Relaxed structures from a DFT study of a Ga dangling bond (backed by three As) near the interface of Al2O3 on In0.5Ga0.5As(110)

They can include metastable forms and reference structures, such as a clean host or a free molecule. Learned potentials proposed many of the starting structures, and made any amorphous part.

A periodic cell (Al60As54Ga30H3In24O90, charge +1), relaxed in r2SCAN:
261
Lattice="11.849 0 0 0 12.4576 0 0.4713 -0.3127 30.4117" pbc="T T T"
As 1.664 4.14 0.121
As 1.633 8.247 0.169
As 7.355 8.273 0.175
As 1.644 -0.002 0.293
As 7.816 4.154 0.428
Ga 3.101 6.207 0.471
Ga 9.065 1.912 0.65
Ga 8.891 6.468 0.664
Ga 8.932 10.037 0.731
Ga 2.777 2.115 0.848
Ga 2.739 10.313 0.8
As 7.724 12.29 0.794
H 8.536 12.304 2.074
In 0.23 4.139 2.333
In 0.282 8.231 2.422
In 6.121 4.178 2.494
In 6.058 8.223 2.461
In 0.176 12.37 2.478
As 10.494 2.041 2.623
As 4.464 2.129 2.615
As 4.437 6.175 2.569
As 10.445 6.21 2.55
As 4.407 10.269 2.6
As 10.455 10.253 2.635
In 5.847 12.408 2.69
Ga 9.013 2.025 4.642
As 1.701 4.125 4.559
As 7.677 4.113 4.612
Ga 3.132 6.16 4.646
Ga 9.048 6.193 4.626
As 1.75 8.225 4.608
As 7.646 8.247 4.574
Ga 9.005 10.32 4.649
As 1.74 12.406 4.61
Ga 3.071 2.063 4.681
Ga 3.077 10.314 4.684
As 7.615 12.407 4.66
In 0.137 -0.047 6.68
As 4.457 2.035 6.743
As 10.379 2.018 6.715
In 0.125 4.099 6.652
In 6.08 4.098 6.702
As 4.472 6.162 6.716
As 10.382 6.175 6.714
In 0.124 8.25 6.658
In 6.07 8.237 6.674
As 4.478 10.322 6.719
As 10.383 10.335 6.7
In 6.057 -0.042 6.764
As 1.72 8.252 8.749
As 1.732 -0.051 8.769
As 7.665 -0.048 8.83
Ga 3.082 2.038 8.805
Ga 9.032 2.023 8.801
As 1.707 4.101 8.761
As 7.669 4.093 8.801
Ga 3.082 6.171 8.752
Ga 9.03 6.173 8.794
As 7.672 8.248 8.761
Ga 3.09 10.323 8.758
Ga 9.025 10.333 8.763
In 11.988 -0.053 10.845
As 4.473 6.159 10.796
In 6.073 8.224 10.832
In 11.985 8.257 10.835
As 4.502 10.319 10.794
As 10.373 10.331 10.832
In 6.054 -0.03 10.898
As 4.452 2.028 10.891
As 10.382 2.022 10.894
In 6.072 4.088 10.881
In 11.991 4.086 10.866
As 10.395 6.167 10.885
Ga 3.13 6.156 12.842
Ga 3.169 10.316 12.844
Ga 8.933 10.349 12.838
As 1.782 -0.088 12.914
As 1.775 4.085 12.936
As 1.776 8.246 12.894
As 7.633 8.228 12.943
As 7.604 -0.017 13.009
Ga 3.134 2.01 12.992
Ga 9 2.028 12.964
As 7.63 4.109 13.008
Ga 9.02 6.171 12.951
In 11.846 -0.102 14.817
In 11.927 8.305 14.889
As 10.276 10.29 14.859
As 4.651 10.4 14.891
As 10.454 2.049 14.999
In 12.067 4.083 15.027
As 10.445 6.146 15.013
As 4.404 6.151 14.952
In 6.039 8.178 15.034
As 4.474 2.014 15.139
In 6.048 4.087 15.131
In 6.283 0.056 15.313
Ga 2.774 10.308 16.361
Ga 2.653 6.423 16.651
As 1.624 -0.061 16.914
Ga 8.925 10.273 16.922
Ga 2.851 2.064 17.011
As 7.943 3.825 17.008
Ga 9.038 6.014 17.036
As 1.414 8.488 17.131
As 7.594 8.058 17.162
Ga 9.634 1.757 17.345
As 1.511 4.264 17.31
As 7.825 -0.014 17.449
H 7.167 3.982 18.301
O 3.569 6.624 18.311
O 10.334 9.991 18.28
O 10.854 2.837 18.468
O 3.397 1.449 18.894
O 9.981 5.556 18.873
O 10.481 0.504 19.01
O 4.978 4.054 19.136
Al 11.352 4.456 19.133
Al 10.966 11.351 19.207
Al 2.1 0.138 19.287
Al 3.787 5.274 19.396
O 5.093 9.07 19.48
Al 3.837 7.84 19.555
Al 7.032 8.447 19.585
Al 9.735 9.102 19.717
O 8.041 9.877 19.66
O 0.778 11.194 19.724
O 8.752 7.666 19.888
Al 11.172 1.832 19.978
Al 4.018 2.678 20.001
O 3.201 11.216 20.121
O 6.256 11.554 20.069
O 2.768 4.079 20.233
O 1.109 1.357 20.274
Al 8.989 6.03 20.266
O 2.268 8.339 20.328
O 5.925 2.288 20.427
Al 6.24 4.006 20.398
O 0.689 5.679 20.403
Al 4.854 10.599 20.359
O 7.335 5.39 20.535
O 4.507 6.506 20.504
Al 1.86 10.083 20.502
O 11.29 8.545 20.643
Al 6.3 0.662 20.774
O 10.925 3.601 20.76
O 10.06 10.744 20.755
Al 8.087 11.188 20.763
Al 0.768 7.375 20.903
O 8.033 0.514 21.11
O 6.64 7.968 21.343
Al 1.656 4.603 21.505
Al 5.916 6.322 21.592
O 10.659 1.174 21.683
O 3.537 2.137 21.68
Al 1.848 1.778 21.812
O 5.428 4.502 21.907
O 9.812 5.927 21.884
Al 11.175 9.947 21.968
O 5.202 0.382 22.072
O 1.192 9.964 22.136
O 4.949 10.164 22.108
Al 9 1.396 22.236
Al 10.192 4.192 22.266
O 7.745 10.468 22.387
O 1.126 3.195 22.531
Al 6.441 9.243 22.546
O 8.728 3.13 22.611
O 2.619 5.437 22.717
O 0.555 7.063 22.706
O 1.406 0.487 22.966
Al 4.806 1.954 23.007
Al 10.616 7.14 23.019
Al 11.456 0.411 23.065
O 5.189 6.596 23.164
O 10.411 8.87 23.161
Al 4.323 5.022 23.347
O 11.028 11.228 23.291
Al 4.737 11.588 23.255
O 8.933 0.419 23.712
O 11.119 4.382 23.74
Al 1.956 9.655 23.711
O 2.881 8.171 23.819
O 6.438 1.941 23.882
Al 1.956 6.61 23.922
O 4.264 3.405 24.047
Al 7.947 11.368 23.95
Al 7.573 3.284 24.117
O 3.199 10.878 24.142
O 4.075 0.719 24.168
O 6.132 8.726 24.177
O 6.247 11.67 24.182
Al 0.455 2.989 24.323
O 11.168 1.552 24.371
Al 4.518 7.646 24.404
Al 2.329 0.56 24.501
O 6.898 4.742 24.65
O 10.119 6.714 24.641
Al 10.704 10.021 24.592
O 3.595 6.02 24.911
O 0.683 9.663 24.901
O 8.851 10.248 24.949
O 2.053 2.234 24.965
Al 9.488 1.264 25.237
Al 5.987 0.636 25.29
Al 11.226 5.332 25.285
O 8.804 2.906 25.35
O 0.9 6.393 25.395
Al 3.687 2.788 25.59
O 12.083 3.835 25.88
Al 6.546 8.509 25.9
O 2.038 -0.21 26.048
O 7.715 0.448 25.961
Al 3.319 11.027 25.985
O 7.515 7.01 26.069
O 4.81 8.182 26.122
Al 9.265 7.032 26.175
O 5.018 1.806 26.341
Al 6.84 5.309 26.283
O 4.933 11.478 26.3
O 10.764 10.32 26.36
Al 3.772 5.608 26.649
O 2.984 3.986 26.747
O 10.186 5.645 26.776
O 2.511 9.707 26.823
Al 0.643 9.947 26.766
Al 8.977 10.099 26.785
O 10.078 1.411 26.884
O 7.128 9.822 26.921
O 5.366 5.44 27.079
Al 1.174 6.822 27.147
Al 8.978 3.052 27.156
Al 1.317 3.669 27.284
O 9.442 8.374 27.297
O 2.892 6.963 27.433
O 7.726 4.313 27.479
Al 3.728 8.565 27.521
O 12.138 8.28 27.582
Al 7.92 0.34 27.732
Al 5.753 10.739 27.694
Al 1.751 0.311 27.84
O 0.939 1.967 27.827
O 0.733 5.279 27.959
O 0.487 11.45 27.963
O 9.073 11.463 27.981
Al 4.96 1.219 28.092
O 3.396 0.547 28.23
Al 11.08 1.85 28.247
O 6.279 -0.118 28.3
O 8.027 1.994 28.268
O 10.398 3.501 28.319
Al 10.848 5.206 28.366
O 4.727 9.592 28.479
Al 10.66 8.255 28.632
Al 10.718 11.479 28.799
Al 6.943 3.329 28.855
O 5.419 2.582 29.036
O 10.508 6.607 29.362
O 10.693 0.707 29.51
O 10.582 9.812 29.5
H 4.649 5.905 29.741

A periodic cell (Al60As54Ga30H3In24O90, charge -1), relaxed in r2SCAN:
261
Lattice="11.849 0 0 0 12.4576 0 0.4713 -0.3127 30.4117" pbc="T T T"
As 1.64 4.109 0.142
As 1.622 8.219 0.182
As 7.362 8.271 0.171
As 1.621 12.409 0.314
As 7.821 4.159 0.434
Ga 3.085 6.172 0.483
Ga 9.076 1.917 0.643
Ga 8.902 6.469 0.658
Ga 8.936 10.047 0.715
Ga 2.731 10.279 0.827
As 7.727 12.293 0.794
Ga 2.743 2.071 0.859
H 8.529 12.306 2.079
In 0.22 4.11 2.36
In 0.274 8.204 2.439
In 6.111 4.145 2.497
In 6.057 8.192 2.462
In 0.165 12.336 2.507
As 10.481 2.012 2.635
As 4.446 2.095 2.614
As 4.428 6.144 2.576
As 10.436 6.185 2.556
As 4.4 10.234 2.619
As 10.438 10.223 2.639
In 5.839 12.377 2.698
As 1.685 4.082 4.58
As 7.654 4.066 4.62
Ga 9.028 6.148 4.634
As 1.734 8.184 4.624
As 7.62 8.201 4.587
As 1.721 12.36 4.637
Ga 3.058 2.017 4.696
Ga 8.996 1.979 4.66
Ga 3.121 6.118 4.661
Ga 3.067 10.27 4.714
Ga 8.985 10.272 4.659
As 7.594 12.361 4.673
As 10.353 1.959 6.732
In 6.055 4.039 6.723
In 11.95 4.042 6.68
As 4.445 6.105 6.733
As 10.355 6.118 6.717
In 0.104 8.193 6.683
In 6.044 8.183 6.701
As 10.355 10.276 6.709
In 0.113 12.349 6.716
As 4.427 1.977 6.758
As 4.448 10.266 6.755
In 6.032 12.357 6.788
Ga 9.002 1.948 8.833
Ga 3.037 1.96 8.829
As 1.667 4.029 8.789
As 7.636 4.02 8.816
Ga 3.048 6.101 8.781
Ga 8.999 6.103 8.809
As 1.686 8.182 8.771
As 7.637 8.18 8.783
Ga 3.063 10.253 8.822
Ga 8.996 10.264 8.786
As 1.688 12.33 8.808
As 7.628 12.338 8.854
As 4.438 6.082 10.811
As 10.335 10.251 10.848
As 4.393 1.935 10.9
As 10.334 1.929 10.926
In 6.011 3.989 10.892
In 11.944 4 10.91
As 10.349 6.086 10.886
In 6.027 8.162 10.866
In 11.952 8.176 10.875
As 4.436 10.236 10.874
In 6.001 12.333 10.931
In 11.959 12.32 10.918
Ga 8.92 6.041 12.932
Ga 3.091 6.082 12.873
As 1.736 8.166 12.915
Ga 8.877 10.274 12.858
Ga 3.082 1.916 13.03
Ga 8.94 1.906 13.015
As 1.736 4.006 12.961
As 7.548 3.981 13.011
As 7.587 8.136 12.96
Ga 3.155 10.227 13.013
As 1.745 12.275 12.974
As 7.517 -0.125 13.052
As 10.262 10.224 14.835
As 10.337 6.032 14.939
In 11.833 8.173 14.869
As 10.461 1.924 14.989
As 4.342 6.084 14.98
In 11.909 12.236 14.984
In 5.959 4.005 15.144
In 12.002 4.009 15.053
In 5.981 8.141 15.062
As 4.428 10.221 15.147
As 4.429 1.904 15.154
In 6.132 12.295 15.362
Ga 2.515 6.324 16.659
Ga 8.934 10.233 16.905
Ga 2.779 1.914 17.018
As 7.901 3.793 16.982
Ga 8.996 5.992 17.01
As 1.744 12.15 16.975
As 1.062 8.166 17.146
As 7.582 8.034 17.169
Ga 3.002 9.811 17.243
Ga 9.571 1.741 17.304
As 1.48 4.129 17.319
As 7.805 -0.069 17.424
O 3.553 6.638 18.224
H 7.168 3.878 18.308
O 10.36 10.003 18.268
O 10.753 2.83 18.452
O 9.956 5.544 18.837
O 3.418 1.472 18.914
O 10.486 0.493 19.004
O 4.979 4.125 19.106
Al 11.325 4.441 19.07
Al 11.024 11.358 19.174
Al 2.124 0.155 19.308
Al 3.84 8.045 19.29
Al 3.824 5.389 19.394
Al 7.062 8.487 19.608
O 5.275 9.106 19.566
Al 9.761 9.135 19.712
O 8.079 9.912 19.669
O 0.806 11.198 19.776
Al 11.165 1.837 19.941
O 8.785 7.696 19.855
Al 4.021 2.754 19.964
O 6.291 11.619 20.076
O 2.8 4.165 20.217
Al 9.001 6.063 20.233
O 1.111 1.396 20.26
O 2.286 8.363 20.324
Al 4.894 10.645 20.348
O 3.241 11.331 20.277
O 5.944 2.362 20.418
Al 6.244 4.081 20.353
O 0.681 5.716 20.402
O 4.556 6.673 20.387
O 7.35 5.437 20.505
Al 1.941 10.11 20.507
Al 6.33 0.734 20.748
O 10.946 3.622 20.727
O 11.279 8.563 20.674
O 10.092 10.786 20.746
Al 8.12 11.248 20.735
Al 0.796 7.419 20.848
O 8.064 0.582 21.09
O 6.753 7.993 21.397
Al 1.663 4.66 21.471
Al 5.894 6.419 21.533
O 10.68 1.217 21.673
O 3.558 2.2 21.658
Al 1.871 1.827 21.778
O 5.403 4.595 21.851
O 9.831 5.969 21.855
Al 11.209 9.994 21.948
O 5.267 0.465 22.078
O 1.215 9.999 22.136
O 5.005 10.226 22.121
Al 9.028 1.451 22.22
Al 10.226 4.243 22.221
O 7.777 10.539 22.381
O 1.153 3.241 22.51
Al 6.487 9.293 22.54
O 8.762 3.184 22.602
O 2.621 5.486 22.703
O 0.576 7.116 22.689
O 1.437 0.544 22.95
Al 11.491 0.46 23.04
Al 4.833 2.025 22.973
Al 10.637 7.203 22.967
O 5.175 6.666 23.123
O 10.437 8.931 23.169
Al 4.779 11.654 23.232
Al 4.324 5.088 23.299
O 11.056 11.285 23.287
O 8.945 0.485 23.706
O 11.142 4.424 23.708
Al 1.975 9.714 23.695
O 2.896 8.233 23.833
O 6.465 2.025 23.881
Al 1.962 6.675 23.887
Al 7.968 11.429 23.931
O 4.294 3.474 24.022
Al 7.621 3.353 24.097
O 3.214 10.952 24.125
O 4.109 0.792 24.153
O 6.161 8.777 24.177
O 6.271 11.738 24.197
Al 0.482 3.038 24.282
O 11.199 1.598 24.353
Al 4.537 7.701 24.384
Al 2.367 0.605 24.474
O 6.946 4.805 24.643
O 10.138 6.758 24.601
Al 10.729 10.082 24.581
O 3.618 6.073 24.893
O 0.712 9.732 24.903
O 8.872 10.322 24.948
O 2.077 2.281 24.951
Al 9.53 1.324 25.216
Al 11.246 5.382 25.24
Al 6.031 0.739 25.252
O 8.843 2.966 25.34
O 0.919 6.442 25.377
Al 3.711 2.838 25.554
O 12.102 3.884 25.844
Al 6.566 8.554 25.892
O 2.072 -0.153 26.035
O 7.731 0.528 25.959
Al 3.331 11.06 25.96
O 7.538 7.057 26.067
Al 9.29 7.078 26.135
O 4.831 8.224 26.113
O 5.028 1.85 26.331
Al 6.866 5.357 26.276
O 4.93 11.494 26.317
O 10.783 10.358 26.361
Al 3.798 5.657 26.62
O 3.009 4.033 26.722
O 10.214 5.693 26.745
O 2.529 9.751 26.824
Al 0.664 9.986 26.755
Al 8.994 10.142 26.773
O 10.109 1.458 26.868
O 7.148 9.862 26.922
Al 9 3.091 27.143
O 5.388 5.484 27.069
Al 1.197 6.859 27.124
Al 1.337 3.709 27.234
O 9.464 8.412 27.273
O 2.914 7.004 27.422
O 7.747 4.35 27.473
Al 3.751 8.606 27.507
O 12.162 8.315 27.572
Al 7.927 0.381 27.72
Al 5.763 10.77 27.693
Al 1.772 0.364 27.8
O 0.956 2.016 27.804
O 0.76 5.311 27.937
O 0.509 11.503 27.947
O 9.088 11.51 27.97
Al 4.969 1.257 28.077
Al 11.1 1.896 28.238
O 6.29 -0.081 28.295
O 3.396 0.612 28.262
O 8.059 2.031 28.266
O 10.416 3.547 28.306
Al 10.873 5.249 28.334
O 4.753 9.608 28.487
Al 10.677 8.287 28.61
Al 6.967 3.362 28.845
Al 10.736 11.517 28.777
O 5.444 2.619 29.013
O 10.522 6.638 29.341
O 10.709 0.745 29.497
O 10.591 9.845 29.481
H 4.625 5.867 29.746

A periodic cell (Al60As54Ga30H3In24O90, net moment 1 μB), relaxed in r2SCAN:
261
Lattice="11.849 0 0 0 12.4576 0 0.4713 -0.3127 30.4117" pbc="T T T"
As 1.654 4.131 0.132
As 1.627 8.239 0.176
As 7.359 8.271 0.176
As 1.633 12.443 0.303
As 7.816 4.155 0.432
Ga 3.094 6.198 0.479
Ga 9.069 1.913 0.651
Ga 8.896 6.466 0.664
Ga 8.935 10.039 0.727
Ga 2.734 10.303 0.811
As 7.725 12.29 0.796
Ga 2.762 2.102 0.858
H 8.532 12.303 2.079
In 0.226 4.131 2.348
In 0.279 8.223 2.433
In 6.116 4.169 2.498
In 6.057 8.214 2.464
In 0.171 12.36 2.493
As 10.488 2.033 2.63
As 4.456 2.119 2.619
As 4.432 6.167 2.575
As 10.441 6.203 2.555
As 10.447 10.244 2.639
As 4.403 10.259 2.605
In 5.843 12.399 2.697
As 1.694 4.114 4.571
As 7.666 4.1 4.619
Ga 9.039 6.18 4.633
As 1.742 8.214 4.617
As 7.634 8.234 4.582
As 1.731 12.393 4.623
Ga 9.005 2.013 4.653
Ga 3.065 2.05 4.692
Ga 3.127 6.15 4.656
Ga 3.073 10.302 4.696
Ga 8.996 10.307 4.657
As 7.606 12.395 4.668
In 0.126 -0.064 6.698
As 10.367 2.003 6.724
In 0.115 4.084 6.669
In 6.068 4.083 6.716
As 4.459 6.147 6.727
As 10.369 6.16 6.719
In 0.115 8.235 6.674
In 6.058 8.223 6.69
As 4.464 10.308 6.731
As 10.37 10.319 6.707
In 6.045 -0.058 6.778
As 4.444 2.02 6.753
As 1.712 -0.073 8.787
As 7.648 -0.066 8.842
Ga 3.062 2.015 8.822
Ga 9.019 2.003 8.817
As 1.689 4.082 8.777
As 7.653 4.073 8.811
Ga 3.065 6.153 8.77
Ga 9.016 6.154 8.806
As 1.704 8.234 8.763
As 7.656 8.23 8.774
Ga 3.079 10.305 8.784
Ga 9.011 10.315 8.777
As 4.454 6.14 10.808
In 6.05 8.213 10.849
As 4.471 10.298 10.825
As 10.356 10.309 10.842
In 6.03 -0.059 10.915
In 11.975 -0.076 10.879
As 4.425 2.001 10.9
As 10.359 1.996 10.909
In 6.043 4.061 10.89
In 11.969 4.062 10.891
As 10.373 6.146 10.89
In 11.97 8.235 10.86
Ga 8.906 10.327 12.849
As 1.764 -0.115 12.94
Ga 3.11 6.14 12.864
As 1.761 8.229 12.908
Ga 3.166 10.294 12.919
As 7.568 -0.049 13.028
Ga 3.109 1.981 13.014
Ga 8.968 1.994 12.986
As 1.757 4.065 12.952
As 7.589 4.072 13.014
Ga 8.977 6.131 12.951
As 7.608 8.201 12.954
In 11.864 -0.138 14.88
In 11.913 8.276 14.903
As 10.269 10.27 14.851
As 10.451 2.015 14.989
In 12.035 4.07 15.043
As 4.371 6.137 14.975
As 10.406 6.125 14.985
In 6.004 8.184 15.047
As 4.542 10.34 14.997
In 5.998 4.061 15.14
As 4.449 1.972 15.152
In 6.212 -0.039 15.329
Ga 2.59 6.399 16.671
As 1.635 -0.139 16.939
Ga 2.962 10.165 16.873
Ga 8.925 10.262 16.915
Ga 2.805 2.003 17.015
As 7.919 3.818 16.998
Ga 9.017 6.009 17.018
As 7.583 8.05 17.165
As 1.265 8.358 17.167
Ga 9.597 1.759 17.319
As 1.498 4.218 17.323
As 7.812 -0.031 17.44
H 7.172 3.95 18.312
O 3.582 6.633 18.29
O 10.338 9.994 18.276
O 10.805 2.828 18.46
O 3.405 1.45 18.903
O 9.972 5.548 18.859
O 10.469 0.494 19.023
O 4.978 4.072 19.128
Al 11.341 4.443 19.098
Al 10.985 11.352 19.194
Al 2.103 0.145 19.289
Al 3.793 5.299 19.392
Al 3.848 7.879 19.507
O 5.149 9.071 19.518
Al 7.038 8.457 19.591
Al 9.742 9.109 19.713
O 8.05 9.883 19.664
O 0.785 11.19 19.747
O 8.762 7.672 19.88
Al 11.168 1.829 19.962
Al 4.021 2.694 19.988
O 6.269 11.57 20.072
O 2.779 4.096 20.231
O 3.211 11.27 20.208
O 1.107 1.37 20.271
Al 8.996 6.037 20.253
O 2.287 8.358 20.329
Al 4.863 10.617 20.349
O 5.934 2.307 20.42
Al 6.243 4.025 20.381
O 0.699 5.696 20.405
O 7.341 5.402 20.529
O 4.517 6.539 20.486
Al 1.89 10.101 20.515
O 10.943 3.608 20.745
O 11.286 8.548 20.656
Al 6.314 0.681 20.761
O 10.068 10.752 20.753
Al 8.102 11.203 20.753
Al 0.782 7.394 20.88
O 8.046 0.531 21.105
O 6.675 7.97 21.361
Al 1.659 4.619 21.493
Al 5.918 6.341 21.58
O 10.669 1.191 21.684
O 3.548 2.152 21.675
Al 1.858 1.791 21.8
O 5.428 4.519 21.895
O 9.823 5.937 21.873
Al 11.184 9.958 21.96
O 5.236 0.411 22.077
O 1.197 9.969 22.141
O 4.971 10.184 22.111
Al 9.011 1.41 22.231
Al 10.21 4.205 22.246
O 7.758 10.487 22.385
O 1.14 3.206 22.528
Al 6.457 9.257 22.541
O 8.743 3.145 22.607
O 2.622 5.447 22.713
O 0.568 7.082 22.699
O 1.419 0.502 22.962
Al 4.82 1.976 22.995
Al 10.628 7.158 22.998
Al 11.471 0.424 23.057
O 5.192 6.607 23.158
O 10.42 8.887 23.166
Al 4.755 11.609 23.245
Al 4.324 5.037 23.33
O 11.038 11.244 23.29
O 8.937 0.438 23.712
O 11.13 4.391 23.728
Al 1.964 9.67 23.707
O 2.891 8.188 23.823
O 6.451 1.968 23.887
Al 1.961 6.628 23.909
Al 7.956 11.383 23.942
O 4.277 3.424 24.043
Al 7.595 3.305 24.11
O 3.205 10.901 24.136
O 4.09 0.74 24.163
O 6.143 8.74 24.176
O 6.258 11.689 24.191
Al 0.468 3 24.308
O 11.182 1.562 24.369
Al 4.528 7.658 24.398
Al 2.346 0.568 24.491
O 6.924 4.76 24.649
O 10.129 6.725 24.625
Al 10.715 10.039 24.588
O 3.603 6.034 24.906
O 0.695 9.682 24.904
O 2.064 2.243 24.963
O 8.86 10.269 24.95
Al 9.506 1.28 25.231
Al 6.007 0.671 25.275
O 8.822 2.922 25.348
Al 11.235 5.344 25.267
O 0.908 6.406 25.388
Al 3.696 2.798 25.58
O 12.092 3.848 25.867
Al 6.556 8.521 25.895
O 2.053 -0.196 26.045
O 7.723 0.472 25.963
Al 3.325 11.033 25.976
O 7.526 7.023 26.068
O 4.821 8.19 26.12
Al 9.277 7.044 26.158
O 5.024 1.815 26.339
Al 6.854 5.322 26.282
O 4.933 11.476 26.309
O 10.772 10.331 26.361
Al 3.783 5.619 26.639
O 2.995 3.997 26.741
O 10.198 5.657 26.764
O 2.52 9.716 26.824
Al 0.652 9.956 26.763
Al 8.985 10.11 26.781
O 10.091 1.423 26.881
O 7.137 9.831 26.922
O 5.376 5.449 27.074
Al 1.184 6.83 27.138
Al 8.988 3.06 27.152
Al 1.325 3.678 27.267
O 9.452 8.383 27.287
O 2.902 6.972 27.429
O 7.736 4.321 27.478
Al 3.739 8.574 27.516
O 12.149 8.287 27.578
Al 7.924 0.349 27.73
Al 5.759 10.745 27.694
Al 1.761 0.325 27.827
O 0.947 1.98 27.82
O 0.744 5.286 27.951
O 0.497 11.463 27.959
O 9.08 11.475 27.979
Al 4.966 1.226 28.087
O 3.398 0.566 28.243
Al 11.089 1.862 28.245
O 6.285 -0.111 28.3
O 8.041 2.002 28.27
O 10.407 3.513 28.315
Al 10.858 5.217 28.354
O 4.739 9.591 28.483
Al 10.668 8.262 28.624
Al 10.726 11.488 28.792
Al 6.954 3.336 28.853
O 5.431 2.589 29.028
O 10.513 6.614 29.354
O 10.7 0.715 29.507
O 10.587 9.819 29.494
H 4.639 5.894 29.745
